Relaxed surfaces of CoPtP (P4/nmm)

Miller indices refer to the conventional cell with roughly a = 3.6 Å, c = 5.7 Å. A slab's termination, or an adsorbate's site, needn't be the most stable one. Unless it was free, the lattice is the bulk crystal's, which may come from another functional.

A (001) slab (12 Co, 12 P and 12 Pt atoms), relaxed in r2SCAN with the first 16 atoms held:
36
Lattice="5.1224 0 0 0 5.1224 0 0 0 30.4519" pbc="T T F"
Pt 1.281 0 11.874
Pt 3.842 2.561 11.874
P 3.842 0 12.844
P 1.281 2.561 12.844
Co 0 1.281 14.091
Co 2.561 1.281 14.091
Co 0 3.842 14.091
Co 2.561 3.842 14.091
P 1.281 0 15.338
P 3.842 2.561 15.338
Pt 3.842 0 16.308
Pt 1.281 2.561 16.308
Pt 1.281 0 17.608
Pt 3.842 2.561 17.608
P 3.842 0 18.578
P 1.281 2.561 18.578
P 3.842 0 7.163
P 1.281 2.561 7.163
Co 0 1.28 8.395
Co 2.561 1.28 8.395
Co 0 3.842 8.395
Co 2.562 3.842 8.395
P 1.281 0 9.601
P 3.842 2.561 9.601
Pt 3.842 0 10.574
Pt 1.281 2.561 10.574
Co 0.005 1.275 19.766
Co 2.567 1.286 19.766
Co 2.556 3.847 19.766
Co 5.117 3.836 19.765
P 1.281 0 21.044
P 3.842 2.561 21.044
Pt 2.216 0.957 22.901
Pt 4.777 1.615 22.904
Pt 2.918 3.518 22.904
Pt 0.357 4.176 22.908

A (111) slab (10 Co, 10 P and 10 Pt atoms), relaxed in r2SCAN:
30
Lattice="5.1224 0 0 2.5612 6.2801 0 0 0 24.8957" pbc="T T F"
P 2.561 5.926 7.314
Pt 2.561 0.431 7.593
Co 3.854 4.284 7.847
Co 6.39 4.284 7.847
Pt 5.122 1.803 7.998
P 2.561 2.594 8.264
P 5.122 4.825 9.471
Pt 2.561 5.727 9.853
Co 1.295 3.12 10.089
Co 3.828 3.12 10.089
Pt 2.561 0.593 10.476
P 5.122 1.503 10.763
P 2.561 3.758 11.77
Pt 5.122 4.635 12.203
Co 1.275 2.102 12.448
Co 3.847 2.102 12.448
Pt 2.561 5.849 12.693
P 2.561 0.446 13.125
P 5.122 2.701 14.133
Pt 2.561 3.611 14.42
Co 1.295 1.084 14.807
Co 3.828 1.084 14.807
Pt 5.122 4.757 15.043
P 2.561 5.66 15.424
P 2.561 1.61 16.632
Pt 5.122 2.401 16.897
Co 3.829 6.2 17.049
Co 6.416 6.2 17.049
Pt 2.561 3.773 17.303
P 5.122 4.558 17.582

A (101) slab (10 Co, 10 P and 10 Pt atoms), relaxed in r2SCAN:
30
Lattice="3.6221 0 0 0 6.7823 0 0 0 28.6943" pbc="T T F"
Pt 0.906 1.389 7.472
Co 0.906 5.553 7.594
P 2.717 6.619 7.735
P 0.906 3.527 8.225
Co 2.717 4.553 8.961
Pt 2.717 1.397 9.56
Co 0.906 3.465 10.449
Pt 0.906 6.166 10.361
P 2.717 4.528 11.129
P 0.906 1.449 11.317
Co 2.717 2.529 12.053
Pt 2.717 6.325 12.565
Pt 0.906 4.256 13.259
Co 0.906 1.452 13.526
P 2.717 2.518 14.252
P 0.906 6.223 14.442
Co 2.717 0.507 15.168
Pt 2.717 4.485 15.435
Pt 0.906 2.416 16.13
Co 0.906 6.211 16.642
P 2.717 0.509 17.377
P 0.906 4.213 17.566
Co 2.717 5.275 18.246
Pt 2.717 2.575 18.333
Pt 0.906 0.562 19.135
Co 0.906 4.188 19.733
P 2.717 5.214 20.469
P 0.906 2.121 20.96
Co 2.717 3.188 21.1
Pt 2.717 0.57 21.223

A (100) slab (16 Co, 16 P and 16 Pt atoms), relaxed in r2SCAN:
48
Lattice="3.6221 0 0 0 11.4683 0 0 0 28.7084" pbc="T T F"
P 2.717 10.048 7.244
Co 0.906 11.161 7.274
Pt 2.717 7.852 8.016
P 0.906 6.384 8.311
P 0.906 1.304 8.711
Co 2.717 5.377 8.74
Co 2.717 0.108 8.929
Pt 0.906 3.535 9.01
Pt 0.906 9.474 9.275
Co 0.906 5.803 10.517
Pt 2.717 2.197 10.667
P 2.717 4.486 10.661
P 2.717 10.331 10.729
Co 0.906 0.184 10.754
Pt 2.717 8.054 11.016
Pt 0.906 3.638 12.359
Co 2.717 5.742 12.444
P 0.906 7.046 12.375
Co 2.717 0.028 12.564
P 0.906 1.338 12.589
Pt 0.906 9.306 12.871
Pt 2.717 2.289 14.102
Co 0.906 5.878 14.249
P 2.717 4.575 14.306
P 2.717 10.31 14.403
Co 0.906 0.144 14.46
Pt 2.717 8.023 14.606
Pt 0.906 3.572 15.837
Co 2.717 5.762 16.144
P 0.906 7.072 16.119
Co 2.717 0.008 16.264
P 0.906 1.312 16.333
Pt 0.906 9.372 16.35
Pt 2.717 2.32 17.693
P 2.717 4.597 17.98
Co 0.906 5.918 17.954
Pt 2.717 7.931 18.041
P 2.717 10.22 18.047
Co 0.906 0.069 18.192
Pt 0.906 3.74 19.433
Pt 0.906 9.269 19.698
Co 2.717 5.842 19.779
P 0.906 7.038 19.998
Co 2.717 11.111 19.969
P 0.906 0.65 20.397
Pt 2.717 2.118 20.692
Co 0.906 5.427 21.434
P 2.717 4.313 21.465
